Relaxed point defects in In2SnO5 (Pnma)

Each is one defect in a periodic cell, named by the atoms that it adds and removes. Nearby atoms may have rearranged, and its site needn't be the most stable one. Unless it was free, the lattice is the bulk crystal's, which may come from another functional.

Si in place of one In atom (In31O80SiSn16, atomic moments summing to 0.7 μB), relaxed in HSE06:
128
Lattice="7.239 -7.3509 0 7.239 7.3509 0 0 0 15.129" pbc="T T T"
O 8.283 -4.624 0.072
O 1.044 -0.895 0.07
O 8.297 -0.927 0.109
O 8.298 2.758 0.112
O 11.397 -0.934 0.54
O 11.395 2.768 0.544
O 4.142 -0.929 0.652
O 4.137 2.764 0.651
Sn 11.751 0.916 0.992
Sn 4.527 -2.762 1.064
Sn 4.536 0.918 1.089
Sn 4.53 4.597 1.062
In 7.918 -6.433 1.357
In 7.943 -2.758 1.355
In 7.936 0.916 1.371
In 7.945 4.593 1.352
O 2.831 -2.796 2.294
O 10.076 -2.727 2.296
O 2.832 0.915 2.324
O 10.093 0.912 2.274
O 13.122 0.922 2.471
O 5.836 -2.784 2.584
O 5.85 0.92 2.602
O 5.847 4.621 2.577
O 7.948 -4.586 2.764
O 7.921 -0.937 2.765
O 7.924 2.765 2.768
O 7.95 6.431 2.764
In 9.857 -4.588 3.57
In 2.619 -0.929 3.568
In 9.821 -0.87 3.615
In 9.819 2.698 3.616
In 6.195 -4.597 3.879
In 6.205 -0.916 3.908
In 13.438 -0.917 3.877
In 6.209 2.753 3.908
O 4.324 2.783 4.75
O 4.319 -0.944 4.751
O 11.56 -0.827 4.776
O 11.552 2.656 4.778
O 9.263 0.908 4.895
O 9.546 -2.744 4.964
O 9.547 4.584 4.964
O 2.273 0.928 5.082
O 6.537 -6.43 5.201
O 6.501 -2.813 5.26
O 6.391 0.913 5.27
O 6.508 4.653 5.256
In 4.305 -2.762 6.143
In 11.548 -2.75 6.141
In 4.322 0.92 6.178
In 11.708 0.916 6.25
Sn 8.221 -2.791 6.417
Sn 8.223 4.627 6.418
Sn 8.117 -6.43 6.525
Sn 8.069 0.917 6.491
O 7.705 -1.008 7.005
O 7.697 2.841 6.993
O 7.778 -4.559 7.143
O 7.785 6.399 7.137
O 4.685 -1.013 7.427
O 4.693 2.855 7.425
O 4.716 -4.441 7.453
O 11.948 -1.07 7.453
O 9.877 0.924 7.586
O 9.795 -2.767 7.745
O 9.795 4.602 7.744
O 2.614 0.923 7.801
O 6.343 -6.434 7.955
O 6.598 0.918 8.074
Sn 6.332 -0.928 8.666
Sn 6.336 2.763 8.665
Sn 6.345 -4.65 8.78
Sn 13.588 -0.867 8.777
In 10.199 -0.905 8.937
In 10.199 2.74 8.937
O 6.898 4.629 9.035
O 6.88 -2.793 9.053
In 2.915 -0.871 9.065
In 2.92 2.71 9.064
O 8.08 -0.731 9.829
O 8.081 2.564 9.83
O 0.723 -0.451 10.049
O 7.951 -5.07 10.054
O 4.873 -4.566 10.142
O 12.118 -0.955 10.14
O 4.933 -0.803 10.125
O 4.94 2.642 10.125
O 10.201 0.916 10.322
O 10.074 -2.884 10.414
O 2.838 -2.635 10.411
O 2.721 0.921 10.658
In 8.118 -2.632 10.946
In 8.12 4.471 10.943
In 8.31 0.917 11.228
Si 1.051 0.918 11.264
In 4.628 -2.768 11.505
In 4.625 0.919 11.535
In 11.91 0.919 11.467
In 4.627 4.605 11.507
O 6.668 -6.439 11.995
O 6.588 -2.847 12.279
O 6.59 4.677 12.277
O 6.539 0.916 12.356
O 8.618 -5.049 12.504
O 8.6 -0.923 12.51
O 1.382 -0.481 12.498
O 8.602 2.752 12.511
O 4.457 -0.965 12.798
O 11.676 -0.891 12.784
O 11.677 2.736 12.787
O 4.454 2.804 12.796
In 6.623 -4.634 13.626
In 6.624 6.47 13.623
In 6.588 -0.915 13.732
In 6.591 2.752 13.729
Sn 2.722 -0.865 13.953
Sn 9.966 -0.936 13.983
Sn 2.722 2.699 13.954
Sn 9.967 2.772 13.984
O 10.278 -2.797 14.408
O 3.035 -2.717 14.414
O 3.245 0.916 14.483
O 10.289 0.918 14.459
O 13.425 0.921 14.832
O 6.229 -2.749 14.967
O 6.239 0.923 15.02
O 6.229 4.589 14.961

As in place of one In atom (AsIn31O80Sn16, charge +2), loosely relaxed in r2SCAN:
128
Lattice="7.239 -7.3509 0 7.239 7.3509 0 0 0 15.129" pbc="T T T"
O 8.273 -4.596 0.047
O 1.032 -0.92 0.048
O 8.3 -0.926 0.107
O 8.299 2.76 0.108
O 11.44 -0.929 0.528
O 11.441 2.765 0.527
O 4.09 -0.927 0.673
O 4.09 2.761 0.674
Sn 11.739 0.918 1.03
Sn 4.511 -2.76 1.088
Sn 11.75 -2.756 1.087
Sn 4.526 0.917 1.098
In 7.914 -6.435 1.355
In 7.935 -2.744 1.373
In 7.924 0.916 1.378
In 7.933 4.576 1.374
O 2.819 -2.808 2.301
O 10.058 -2.711 2.301
O 2.804 0.915 2.32
O 10.076 0.916 2.28
O 13.101 0.919 2.516
O 5.827 -2.777 2.609
O 5.826 0.918 2.622
O 5.828 4.613 2.608
O 7.932 -4.588 2.74
O 7.931 6.424 2.74
O 7.906 -0.926 2.763
O 7.908 2.76 2.764
In 9.839 -4.601 3.573
In 2.599 -0.92 3.576
In 9.804 -0.873 3.622
In 9.806 2.704 3.623
In 6.189 -4.603 3.879
In 6.192 -0.917 3.914
In 13.426 -0.909 3.879
In 6.194 2.756 3.914
O 4.304 -0.935 4.771
O 11.542 -0.849 4.781
O 11.544 2.681 4.782
O 4.305 2.77 4.769
O 9.507 -2.761 4.937
O 9.299 0.915 4.912
O 9.509 4.591 4.939
O 2.242 0.917 5.047
O 6.516 -6.432 5.207
O 6.481 -2.814 5.278
O 6.402 0.918 5.258
O 6.481 4.651 5.279
In 4.286 -2.773 6.117
In 11.524 -2.747 6.116
In 4.345 0.918 6.185
In 11.67 0.914 6.24
Sn 8.199 -2.789 6.416
Sn 8.201 4.624 6.419
Sn 8.113 -6.432 6.512
Sn 8.067 0.918 6.49
O 7.71 -0.995 7.012
O 7.709 2.83 7.01
O 7.8 -4.568 7.154
O 7.804 6.406 7.152
O 4.687 -4.458 7.445
O 11.928 -1.061 7.444
O 4.691 -1.042 7.436
O 4.69 2.876 7.436
O 9.858 0.917 7.608
O 9.805 -2.757 7.707
O 9.806 4.593 7.709
O 2.636 0.919 7.778
O 6.349 -6.433 7.951
O 6.533 0.918 8.045
Sn 6.311 -4.636 8.739
Sn 6.35 -0.931 8.677
Sn 13.554 -0.879 8.737
Sn 6.349 2.766 8.677
In 10.177 -0.903 8.941
In 10.175 2.741 8.943
O 6.923 -2.802 9.024
In 2.972 -0.914 8.979
In 2.973 2.753 8.979
O 6.929 4.636 9.012
O 8.075 -0.726 9.841
O 8.074 2.561 9.843
O 7.96 -5.052 10.025
O 0.724 -0.465 10.024
O 4.952 -0.814 10.146
O 4.953 2.653 10.147
O 4.899 -4.577 10.159
O 12.141 -0.936 10.157
O 10.198 0.918 10.316
O 10.089 -2.861 10.363
O 2.847 -2.653 10.365
O 2.773 0.919 10.606
In 8.143 -2.648 10.978
In 8.138 4.484 10.976
In 8.319 0.916 11.235
As 1.075 0.919 11.26
In 4.642 -2.755 11.488
In 11.901 0.919 11.468
In 4.642 4.596 11.49
In 4.656 0.917 11.56
O 6.668 -6.434 12.053
O 6.594 -2.838 12.305
O 6.593 4.676 12.305
O 6.571 0.916 12.384
O 8.657 -4.991 12.467
O 8.628 -0.944 12.491
O 1.419 -0.523 12.467
O 8.625 2.779 12.491
O 4.46 -0.96 12.802
O 11.694 -0.885 12.788
O 11.693 2.724 12.789
O 4.462 2.797 12.801
In 6.551 -4.585 13.712
In 6.596 -0.918 13.737
In 6.595 2.753 13.737
In 6.551 6.427 13.71
Sn 2.738 -0.879 13.986
Sn 9.973 -0.929 13.985
Sn 2.741 2.715 13.984
Sn 9.97 2.766 13.984
O 10.318 -2.782 14.416
O 3.077 -2.733 14.419
O 3.238 0.918 14.469
O 10.291 0.919 14.473
O 13.438 0.919 14.873
O 6.214 -2.731 14.99
O 6.224 0.917 15.031
O 6.213 4.568 14.988

As in place of one In atom (AsIn31O80Sn16), loosely relaxed in r2SCAN:
128
Lattice="7.239 -7.3509 0 7.239 7.3509 0 0 0 15.129" pbc="T T T"
O 8.206 -4.599 0.01
O 8.276 -0.863 0.098
O 13.477 0.702 0.061
O 8.261 2.751 0.097
O 1.096 -0.992 0.185
O 4.568 -4.625 0.515
O 4.064 2.754 0.6
O 4.122 -0.931 0.672
O 11.228 -0.933 0.691
Sn 4.514 -2.774 1.138
Sn 11.717 -2.761 1.067
Sn 4.473 0.92 1.083
Sn 11.741 0.885 1.164
In 7.93 -6.491 1.406
In 7.918 -2.744 1.364
In 7.881 0.93 1.38
In 7.881 4.578 1.391
O 2.82 -2.836 2.313
O 10.003 -2.78 2.285
O 2.79 0.916 2.32
O 10.025 0.974 2.314
O 5.844 -2.758 2.641
O 5.804 0.919 2.582
O 5.789 4.607 2.577
O 7.878 -4.642 2.721
O 12.978 0.891 2.737
O 7.9 -0.896 2.762
O 7.869 2.759 2.765
O 7.895 6.415 2.814
In 9.766 -4.586 3.629
In 2.564 -0.93 3.606
In 9.787 -0.942 3.631
In 9.767 2.742 3.637
In 6.183 -4.609 3.949
In 6.186 -0.935 3.932
In 6.127 2.751 3.89
In 13.401 -0.905 3.957
O 11.5 -0.951 4.825
O 4.281 -0.941 4.753
O 11.501 2.744 4.799
O 4.26 2.793 4.77
O 9.36 -2.76 4.896
O 9.437 4.587 4.913
O 2.228 0.917 4.984
O 9.419 0.903 4.958
O 6.399 0.906 5.221
O 6.433 4.59 5.173
O 6.45 -6.39 5.317
O 6.414 -2.807 5.297
In 4.277 -2.792 6.139
In 4.277 0.885 6.148
In 11.651 -2.74 6.237
In 11.494 0.936 6.154
Sn 8.106 4.579 6.396
Sn 8.149 -2.75 6.468
Sn 0.919 0.906 6.507
Sn 8.078 0.922 6.456
O 7.723 -0.923 6.928
O 7.697 2.769 6.919
O 7.738 6.401 6.895
O 7.902 -4.585 7.048
O 4.648 -1.009 7.404
O 4.606 2.67 7.396
O 4.696 -4.625 7.464
O 11.915 -0.735 7.488
O 9.906 -2.683 7.64
O 9.81 4.511 7.615
O 2.613 0.831 7.736
O 9.764 0.966 7.683
O 6.31 4.595 7.938
O 6.628 0.924 8.138
O 6.943 -6.446 8.344
O 6.814 -2.757 8.33
Sn 6.375 -4.617 8.647
Sn 6.3 -0.912 8.649
Sn 6.331 2.775 8.642
Sn 6.41 6.41 8.687
In 2.898 -1.022 8.92
In 3.015 2.819 8.893
In 10.25 -0.829 8.957
In 10.205 2.742 8.958
O 8.13 6.052 9.686
O 8.018 2.763 9.83
O 8.143 -4.497 9.909
O 8.006 -0.811 9.86
O 4.904 -0.83 10.121
O 4.974 2.772 10.129
O 5.159 -4.63 10.211
O 12.36 -0.888 10.216
O 3.02 -2.866 10.32
O 10.195 -2.632 10.315
O 10.245 0.95 10.358
O 2.806 1.127 10.445
As 8.368 -5.904 11.1
In 8.304 -2.542 11.167
In 8.294 0.969 11.16
In 8.314 4.56 11.198
In 4.719 -2.76 11.49
In 4.624 0.932 11.508
In 12.021 0.924 11.517
In 4.654 4.623 11.51
O 8.812 -4.616 12.305
O 6.543 0.908 12.306
O 6.534 4.513 12.32
O 6.619 -2.731 12.351
O 8.677 -0.819 12.509
O 8.614 2.726 12.492
O 6.549 -6.298 12.609
O 1.375 -1.179 12.615
O 4.414 -0.946 12.806
O 11.683 -0.908 12.828
O 4.404 2.73 12.809
O 11.599 2.819 12.772
In 6.569 -0.886 13.719
In 6.527 2.76 13.702
In 6.645 6.427 13.7
In 6.321 -4.628 13.958
Sn 2.736 -0.993 14.042
Sn 9.989 -0.874 14.031
Sn 2.705 2.724 14.001
Sn 9.935 2.757 13.974
O 10.265 -2.76 14.408
O 3.036 0.877 14.482
O 10.38 0.971 14.54
O 3.137 -2.825 14.607
O 6.221 -2.657 15.026
O 6.163 0.941 14.983
O 6.17 4.596 14.988

As in place of one In atom (AsIn31O80Sn16, charge +1, atomic moments summing to 0.8 μB), loosely relaxed in r2SCAN:
128
Lattice="7.239 -7.3509 0 7.239 7.3509 0 0 0 15.129" pbc="T T T"
O 8.212 -4.55 0.009
O 8.323 -0.881 0.109
O 8.284 2.74 0.107
O 1.053 -0.996 0.203
O 4.55 -4.6 0.481
O 11.386 -0.932 0.603
O 4.061 2.748 0.642
O 4.059 -0.931 0.701
Sn 4.508 -2.764 1.137
Sn 11.745 -2.768 1.084
Sn 4.474 0.907 1.112
Sn 11.776 0.906 1.091
In 7.927 -6.47 1.378
In 7.918 -2.716 1.379
In 7.908 0.92 1.382
In 7.907 4.55 1.417
O 2.823 -2.865 2.316
O 10.035 -2.736 2.279
O 2.777 0.922 2.339
O 10.094 0.959 2.298
O 5.843 -2.755 2.639
O 5.802 0.907 2.606
O 13.122 0.891 2.58
O 5.831 4.59 2.581
O 7.914 -4.587 2.718
O 7.908 -0.893 2.768
O 7.89 2.72 2.777
O 7.93 6.393 2.818
In 9.793 -4.58 3.621
In 2.572 -0.928 3.629
In 9.81 -0.92 3.615
In 9.791 2.718 3.639
In 6.208 -4.603 3.925
In 6.192 -0.932 3.943
In 13.436 -0.916 3.931
In 6.157 2.737 3.911
O 4.286 -0.951 4.77
O 11.539 -0.909 4.762
O 11.534 2.71 4.77
O 4.28 2.784 4.756
O 9.44 -2.746 4.93
O 2.249 0.935 5.024
O 9.418 0.882 4.952
O 9.459 4.565 4.951
O 6.402 0.891 5.236
O 6.434 4.595 5.198
O 6.476 -6.397 5.255
O 6.447 -2.813 5.297
In 4.251 -2.793 6.129
In 11.525 0.919 6.149
In 11.603 -2.738 6.183
In 4.285 0.892 6.168
Sn 8.1 4.572 6.429
Sn 8.134 -6.424 6.507
Sn 8.172 -2.761 6.465
Sn 8.087 0.892 6.459
O 7.733 2.739 6.921
O 7.804 6.417 6.937
O 7.696 -0.955 6.952
O 7.868 -4.572 7.087
O 4.666 -4.572 7.419
O 4.63 -1.025 7.419
O 11.899 -0.839 7.421
O 4.607 2.71 7.388
O 9.875 -2.707 7.676
O 9.79 0.936 7.672
O 9.779 4.527 7.675
O 2.59 0.88 7.795
O 6.464 4.579 8.006
O 6.613 0.91 8.127
O 6.729 -6.441 8.2
O 6.895 -2.766 8.536
Sn 6.304 -4.605 8.643
Sn 6.315 2.753 8.64
Sn 6.282 -0.922 8.657
Sn 6.378 6.405 8.667
In 2.845 -1.002 8.949
In 10.219 -0.854 8.941
In 2.986 2.786 8.905
In 10.156 2.757 8.959
O 8.065 6.201 9.775
O 8.009 -0.775 9.871
O 7.985 2.776 9.854
O 8.009 -4.667 10.002
O 4.905 -0.829 10.141
O 4.937 2.716 10.121
O 5.02 -4.603 10.16
O 12.268 -0.921 10.159
O 10.141 -2.73 10.328
O 10.203 0.948 10.337
O 2.96 -2.807 10.361
O 2.752 1.037 10.54
In 8.245 -2.535 11.127
In 8.281 0.979 11.166
In 8.265 4.609 11.193
As 8.322 -5.905 11.266
In 4.68 -2.747 11.491
In 4.62 0.91 11.528
In 11.98 0.933 11.452
In 4.623 4.59 11.502
O 6.713 -6.135 12.234
O 6.593 -2.76 12.344
O 6.55 0.9 12.339
O 6.503 4.525 12.323
O 8.819 -4.605 12.371
O 8.683 -0.852 12.516
O 8.617 2.751 12.501
O 1.307 -1.08 12.63
O 4.397 -0.938 12.825
O 11.743 -0.826 12.804
O 4.419 2.711 12.819
O 11.655 2.745 12.784
In 6.583 -0.874 13.733
In 6.541 2.735 13.713
In 6.619 6.335 13.745
In 6.359 -4.541 13.905
Sn 2.707 -0.978 14.048
Sn 10.018 -0.875 14.014
Sn 2.74 2.736 14.043
Sn 9.95 2.753 13.973
O 10.372 -2.749 14.366
O 3.002 0.883 14.53
O 3.143 -2.812 14.552
O 10.35 0.963 14.565
O 13.489 0.8 14.937
O 6.216 -2.61 15.028
O 6.168 0.921 15.015
O 6.193 4.532 14.997

As in place of one In atom (AsIn31O80Sn16, charge +2), relaxed in HSE06:
128
Lattice="7.239 -7.3509 0 7.239 7.3509 0 0 0 15.129" pbc="T T T"
O 8.269 -4.604 0.055
O 1.03 -0.912 0.054
O 8.294 -0.923 0.108
O 8.295 2.759 0.11
O 11.432 -0.933 0.531
O 11.431 2.767 0.533
O 4.11 -0.927 0.668
O 4.108 2.763 0.665
Sn 11.741 0.917 1.015
Sn 4.51 -2.76 1.081
Sn 11.752 -2.755 1.079
Sn 4.523 0.918 1.098
In 7.911 -6.431 1.357
In 7.933 -2.743 1.37
In 7.925 0.918 1.375
In 7.936 4.582 1.368
O 2.817 -2.803 2.297
O 10.059 -2.714 2.299
O 2.81 0.917 2.329
O 10.083 0.914 2.278
O 13.114 0.924 2.49
O 5.828 -2.774 2.592
O 5.83 0.922 2.609
O 5.834 4.617 2.587
O 7.939 -4.582 2.754
O 7.91 -0.925 2.77
O 7.913 2.757 2.771
O 7.94 6.425 2.753
In 9.841 -4.592 3.58
In 2.604 -0.92 3.578
In 9.81 -0.869 3.618
In 9.809 2.703 3.617
In 6.191 -4.6 3.877
In 6.19 -0.915 3.904
In 13.433 -0.911 3.876
In 6.192 2.753 3.904
O 4.309 -0.936 4.758
O 11.553 -0.837 4.767
O 11.546 2.67 4.768
O 4.313 2.776 4.756
O 9.29 0.912 4.918
O 9.532 -2.748 4.957
O 9.533 4.591 4.956
O 2.249 0.927 5.082
O 6.522 -6.43 5.215
O 6.493 -2.818 5.266
O 6.393 0.915 5.267
O 6.5 4.657 5.262
In 4.3 -2.773 6.123
In 11.542 -2.739 6.121
In 4.327 0.92 6.172
In 11.67 0.917 6.22
Sn 8.213 -2.79 6.413
Sn 8.215 4.624 6.412
Sn 8.107 -6.432 6.536
Sn 8.063 0.917 6.493
O 7.711 -1.005 7.006
O 7.702 2.84 6.999
O 7.801 6.393 7.148
O 7.796 -4.558 7.151
O 4.706 -4.463 7.436
O 4.689 -1.036 7.431
O 11.94 -1.05 7.438
O 4.698 2.879 7.429
O 9.867 0.923 7.596
O 9.805 -2.752 7.723
O 9.806 4.588 7.724
O 2.641 0.923 7.799
O 6.383 -6.435 7.98
O 6.567 0.916 8.06
Sn 6.347 -0.931 8.665
Sn 6.35 2.765 8.663
Sn 6.32 -4.639 8.75
Sn 13.562 -0.881 8.751
In 10.191 -0.898 8.931
In 10.193 2.731 8.93
In 2.978 -0.916 8.995
In 2.983 2.754 8.992
O 6.903 4.632 9.046
O 6.889 -2.8 9.051
O 8.08 -0.731 9.832
O 8.08 2.554 9.829
O 7.949 -5.062 10.047
O 0.718 -0.455 10.043
O 4.876 -4.574 10.139
O 12.119 -0.947 10.139
O 4.947 -0.809 10.127
O 4.954 2.645 10.128
O 10.193 0.916 10.317
O 10.078 -2.885 10.393
O 2.838 -2.637 10.394
O 2.763 0.917 10.629
In 8.132 -2.607 10.966
In 8.133 4.431 10.968
In 8.316 0.914 11.235
As 1.061 0.917 11.263
In 4.635 -2.763 11.495
In 4.655 0.917 11.545
In 11.892 0.917 11.463
In 4.636 4.596 11.497
O 6.649 -6.434 12.033
O 6.591 -2.844 12.289
O 6.594 4.676 12.289
O 6.56 0.917 12.375
O 8.643 -5.031 12.499
O 8.615 -0.93 12.507
O 1.403 -0.495 12.494
O 8.616 2.755 12.507
O 4.455 -0.957 12.8
O 11.684 -0.891 12.787
O 11.684 2.727 12.788
O 4.452 2.793 12.798
In 6.559 -4.589 13.701
In 6.589 -0.912 13.74
In 6.59 2.747 13.74
In 6.563 6.426 13.698
Sn 2.735 -0.873 13.982
Sn 9.968 -0.93 13.988
Sn 2.735 2.71 13.983
Sn 9.969 2.767 13.99
O 10.298 -2.786 14.408
O 3.055 -2.727 14.412
O 3.225 0.918 14.492
O 10.291 0.919 14.471
O 13.431 0.92 14.855
O 6.216 -2.732 14.981
O 6.226 0.921 15.031
O 6.216 4.571 14.977

As in place of one In atom (AsIn31O80Sn16), relaxed in HSE06:
128
Lattice="7.239 -7.3509 0 7.239 7.3509 0 0 0 15.129" pbc="T T T"
O 8.199 -4.641 0.036
O 8.258 -0.827 0.078
O 8.245 2.752 0.066
O 1.132 -1.045 0.208
O 13.492 0.613 0.205
O 4.674 -4.649 0.587
O 4.164 -0.935 0.617
O 4.067 2.745 0.586
O 11.179 -0.938 0.742
Sn 4.532 -2.777 1.122
Sn 11.681 -2.77 1.067
Sn 4.475 0.914 1.061
Sn 11.715 0.868 1.22
In 7.91 -2.741 1.344
In 8.022 -6.519 1.384
In 7.868 0.939 1.368
In 7.849 4.571 1.395
O 2.854 -2.837 2.311
O 9.967 -2.81 2.288
O 2.818 0.883 2.324
O 9.961 1.004 2.296
O 5.824 0.939 2.538
O 5.87 -2.756 2.612
O 5.76 4.607 2.568
O 7.855 -4.722 2.742
O 7.892 -0.9 2.756
O 7.86 2.803 2.764
O 7.876 6.431 2.827
O 12.802 0.872 2.872
In 9.734 -4.592 3.645
In 2.547 -0.953 3.614
In 9.764 2.744 3.635
In 9.756 -0.961 3.65
In 6.176 -0.944 3.911
In 6.113 2.759 3.871
In 6.16 -4.637 3.953
In 13.372 -0.904 3.962
O 4.279 -0.939 4.725
O 4.252 2.796 4.744
O 11.466 -0.983 4.85
O 11.485 2.746 4.83
O 9.287 -2.777 4.866
O 9.408 0.904 4.945
O 9.418 4.592 4.905
O 2.23 0.923 5.005
O 6.391 0.914 5.188
O 6.426 4.609 5.183
O 6.39 -2.822 5.278
O 6.45 -6.42 5.352
In 4.284 -2.795 6.132
In 4.276 0.9 6.139
In 11.662 -2.733 6.245
In 11.501 0.923 6.167
Sn 8.065 0.918 6.429
Sn 8.103 4.582 6.394
Sn 8.119 -2.746 6.457
Sn 0.928 0.917 6.526
O 7.694 -0.922 6.894
O 7.72 2.765 6.899
O 7.829 6.405 6.942
O 7.871 -4.575 7.028
O 4.633 -1.008 7.363
O 4.623 2.719 7.369
O 4.686 -4.661 7.508
O 11.957 -0.741 7.515
O 9.898 -2.666 7.604
O 9.822 4.486 7.593
O 2.639 0.874 7.75
O 9.757 0.937 7.652
O 6.396 4.603 7.967
O 6.588 0.93 8.079
O 6.739 -2.745 8.281
O 6.975 -6.434 8.368
Sn 6.281 -0.894 8.633
Sn 6.345 2.772 8.628
Sn 6.381 -4.61 8.653
Sn 6.464 6.42 8.708
In 2.909 -1.055 8.865
In 10.277 -0.819 8.938
In 10.182 2.719 8.936
In 3.038 2.85 8.876
O 8.19 6.052 9.702
O 7.994 -0.785 9.828
O 8.022 2.748 9.81
O 8.19 -4.413 9.865
O 4.844 -0.773 10.057
O 4.979 2.777 10.095
O 12.439 -0.876 10.244
O 5.269 -4.649 10.277
O 3.053 -2.921 10.309
O 10.231 -2.583 10.292
O 10.283 0.948 10.336
O 2.792 1.227 10.498
As 8.378 -5.789 11.085
In 8.316 0.96 11.146
In 8.335 -2.489 11.155
In 8.34 4.552 11.194
In 4.726 -2.794 11.5
In 4.624 0.933 11.49
In 12.063 0.916 11.528
In 4.671 4.634 11.506
O 8.776 -4.504 12.316
O 6.612 -2.546 12.252
O 6.544 0.929 12.281
O 6.545 4.465 12.307
O 8.735 -0.779 12.501
O 8.653 2.707 12.46
O 6.511 -6.355 12.747
O 1.369 -1.24 12.656
O 4.382 -0.924 12.78
O 4.373 2.744 12.802
O 11.634 2.808 12.811
O 11.679 -0.944 12.853
In 6.569 -0.876 13.69
In 6.507 2.753 13.686
In 6.658 6.395 13.74
Sn 9.927 -4.619 13.997
Sn 2.754 -1.018 14.042
Sn 9.997 -0.864 14.05
Sn 9.922 2.744 13.952
In 6.271 -4.743 14.096
O 10.188 -2.758 14.479
O 2.961 0.875 14.496
O 3.178 -2.862 14.601
O 10.419 0.985 14.56
O 6.243 -2.673 14.994
O 6.144 0.95 14.95
O 6.14 4.595 14.995

As in place of one In atom (AsIn31O80Sn16, charge +1, atomic moments summing to 0.8 μB), loosely relaxed in HSE06:
128
Lattice="7.239 -7.3509 0 7.239 7.3509 0 0 0 15.129" pbc="T T T"
O 8.189 -4.529 0.036
O 8.33 -0.85 0.101
O 8.274 2.705 0.098
O 1.051 -1.049 0.256
O 4.686 -4.606 0.506
O 11.422 -0.938 0.609
O 4.037 2.733 0.64
O 4.064 -0.932 0.651
Sn 4.517 -2.761 1.127
Sn 11.731 -2.783 1.093
Sn 4.453 0.897 1.107
Sn 11.812 0.896 1.102
In 7.943 -6.494 1.383
In 7.913 -2.709 1.384
In 7.891 0.914 1.378
In 7.896 4.521 1.439
O 2.848 -2.878 2.313
O 10.035 -2.737 2.289
O 2.779 0.898 2.347
O 10.135 0.954 2.305
O 5.87 -2.736 2.604
O 5.812 0.91 2.564
O 13.163 0.868 2.577
O 5.839 4.572 2.562
O 7.93 -4.595 2.741
O 7.927 -0.881 2.771
O 7.906 2.709 2.779
O 7.943 6.363 2.857
In 9.794 -4.585 3.64
In 2.581 -0.954 3.638
In 9.821 -0.92 3.621
In 9.807 2.708 3.636
In 6.231 -4.612 3.933
In 6.198 -0.94 3.926
In 6.166 2.729 3.9
In 13.453 -0.913 3.953
O 4.299 -0.965 4.739
O 11.559 2.705 4.745
O 4.295 2.791 4.732
O 11.551 -0.914 4.768
O 9.444 -2.739 4.958
O 9.437 0.89 4.965
O 9.472 4.54 4.964
O 2.282 0.936 5.056
O 6.416 0.884 5.208
O 6.447 4.589 5.195
O 6.503 -6.41 5.281
O 6.456 -2.816 5.272
In 4.266 -2.813 6.115
In 11.518 0.912 6.138
In 11.604 -2.742 6.175
In 4.298 0.887 6.164
Sn 8.105 4.556 6.427
Sn 8.154 -2.751 6.476
Sn 0.932 0.922 6.534
Sn 8.088 0.89 6.452
O 7.731 2.729 6.918
O 7.85 6.404 6.947
O 7.714 -0.94 6.955
O 7.876 -4.575 7.074
O 4.672 -4.638 7.394
O 4.604 -1.029 7.374
O 11.939 -0.812 7.441
O 4.608 2.725 7.363
O 9.879 -2.698 7.68
O 9.782 0.919 7.679
O 9.797 4.477 7.662
O 2.613 0.883 7.821
O 6.464 4.579 7.995
O 6.544 0.908 8.077
O 6.871 -6.438 8.315
O 6.762 -2.757 8.365
Sn 6.301 -4.611 8.62
Sn 6.24 -0.912 8.647
Sn 6.319 2.749 8.623
Sn 6.423 6.406 8.672
In 2.842 -1.061 8.892
In 10.266 -0.853 8.935
In 3.014 2.81 8.895
In 10.171 2.719 8.965
O 7.978 2.739 9.842
O 8.107 6.136 9.764
O 7.912 -0.784 9.884
O 7.958 -4.491 10.028
O 5.006 -4.631 10.122
O 4.801 -0.792 10.08
O 4.939 2.737 10.096
O 12.335 -0.9 10.172
O 10.159 -2.646 10.328
O 10.201 0.903 10.347
O 2.952 -2.869 10.367
O 2.705 1.255 10.58
In 8.262 -2.475 11.173
In 8.266 0.963 11.159
In 8.259 4.573 11.2
As 8.298 -5.712 11.284
In 12.002 0.93 11.445
In 4.652 -2.75 11.5
In 4.57 0.906 11.52
In 4.625 4.584 11.491
O 6.709 -5.957 12.227
O 6.547 -2.63 12.318
O 6.511 0.874 12.311
O 6.481 4.435 12.302
O 8.797 -4.421 12.399
O 8.735 -0.809 12.527
O 8.605 2.707 12.498
O 1.238 -1.201 12.705
O 4.294 -0.923 12.79
O 11.782 -0.83 12.82
O 4.372 2.691 12.825
O 11.634 2.761 12.779
In 6.569 -0.865 13.724
In 6.51 2.699 13.697
In 6.595 6.259 13.805
In 6.32 -4.544 13.965
Sn 10.044 -0.86 14.039
Sn 9.923 2.74 13.958
Sn 2.673 -1.001 14.069
Sn 2.716 2.751 14.066
O 10.361 -2.737 14.403
O 2.87 0.881 14.541
O 3.147 -2.847 14.571
O 10.412 0.982 14.57
O 13.521 0.755 14.94
O 6.222 -2.58 15.014
O 6.133 0.917 14.989
O 6.174 4.483 14.999
